Relaxed crystal structures

Na6Mg2(CO3)4(SO4) (Fd-3), relaxed in r2SCAN:
{"group": "Fd-3", "origin": 2, "cell": {"a": 13.845}, "sites": [["Na", "48f", 0.4074, 0.125, 0.125], ["Mg", "16c", 0, 0, 0], ["C", "32e", 0.218, 0.218, 0.218], ["S", "8b", 0.625, 0.625, 0.625], ["O", "32e", 0.437, 0.437, 0.437], ["O", "96g", 0.0172, 0.1031, 0.2758]]}

NaMg(HCO2)3 (P213), relaxed in r2SCAN:
{"group": "P2_13", "cell": {"a": 9.011}, "sites": [["Mg", "4a", 0.1397, 0.1397, 0.1397], ["Na", "4a", 0.6812, 0.6812, 0.6812], ["O", "12b", 0.3473, 0.2142, 0.0756], ["O", "12b", 0.5796, 0.3009, 0.0766], ["C", "12b", 0.4662, 0.2488, 0.1383], ["H", "12b", 0.4729, 0.2318, 0.2598]]}

Sr6Mg2(CO4)(BO3)4 (Fd-3), relaxed in r2SCAN:
{"group": "Fd-3", "origin": 2, "cell": {"a": 14.424}, "sites": [["Sr", "48f", 0.4086, 0.125, 0.125], ["Mg", "16c", 0, 0, 0], ["B", "32e", 0.217, 0.217, 0.217], ["C", "8b", 0.625, 0.625, 0.625], ["O", "32e", 0.4319, 0.4319, 0.4319], ["O", "96g", 0.013, 0.1064, 0.275]]}

Mg6COF6 (Fm-3m), relaxed in r2SCAN:
{"group": "Fm-3m", "cell": {"a": 8.548}, "sites": [["C", "4a", 0, 0, 0], ["O", "4b", 0.5, 0.5, 0.5], ["Mg", "24e", 0.2421, 0, 0], ["F", "24d", 0, 0.25, 0.25]]}

Na6MgCH4Cl8 (F-43m), relaxed in r2SCAN:
{"group": "F-43m", "cell": {"a": 11.486}, "sites": [["Mg", "4a", 0, 0, 0], ["C", "4b", 0.5, 0.5, 0.5], ["H", "16e", 0.5543, 0.5543, 0.5543], ["Na", "24g", 0.0006, 0.25, 0.25], ["Cl", "4c", 0.25, 0.25, 0.25], ["Cl", "4d", 0.75, 0.75, 0.75], ["Cl", "24f", 0.2167, 0, 0]]}

Na6MgCH4I8 (F-43m), relaxed in r2SCAN:
{"group": "F-43m", "cell": {"a": 13.129}, "sites": [["Mg", "4a", 0, 0, 0], ["C", "4b", 0.5, 0.5, 0.5], ["H", "16e", 0.5477, 0.5477, 0.5477], ["Na", "24g", 0.0004, 0.25, 0.25], ["I", "4c", 0.25, 0.25, 0.25], ["I", "4d", 0.75, 0.75, 0.75], ["I", "24f", 0.2231, 0, 0]]}

Na6MgCH4I8 (Imm2), relaxed in r2SCAN:
{"group": "Imm2", "cell": {"a": 9.729, "b": 8.894, "c": 13.356}, "sites": [["Mg", "2a", 0, 0, 0], ["C", "2b", 0, 0.5, 0.5291], ["H", "4c", 0.4094, 0, 0.0758], ["H", "4d", 0, 0.4011, 0.4817], ["Na", "2b", 0, 0.5, 0.0271], ["Na", "2a", 0, 0, 0.5316], ["Na", "8e", 0.2433, 0.2442, 0.2787], ["I", "8e", 0.206, 0.2352, 0.0266], ["I", "2a", 0, 0, 0.301], ["I", "2a", 0, 0, 0.7766], ["I", "2b", 0, 0.5, 0.2583], ["I", "2b", 0, 0.5, 0.7962]]}

Na6MgCH4I8 (Pmm2), relaxed in r2SCAN:
{"group": "Pmm2", "cell": {"a": 9.171, "b": 9.171, "c": 6.881}, "sites": [["Mg", "1a", 0, 0, 0.04], ["C", "1d", 0.5, 0.5, -0.0177], ["H", "2f", 0.404, 0.5, 0.074], ["H", "2h", 0.5, 0.4041, 0.8907], ["Na", "1b", 0, 0.5, -0.0238], ["Na", "1c", 0.5, 0, -0.0191], ["Na", "4i", 0.2574, 0.2574, 0.4793], ["I", "4i", 0.2184, 0.2185, -0.0236], ["I", "1a", 0, 0, 0.4559], ["I", "1b", 0, 0.5, 0.4753], ["I", "1c", 0.5, 0, 0.4786], ["I", "1d", 0.5, 0.5, 0.4824]]}
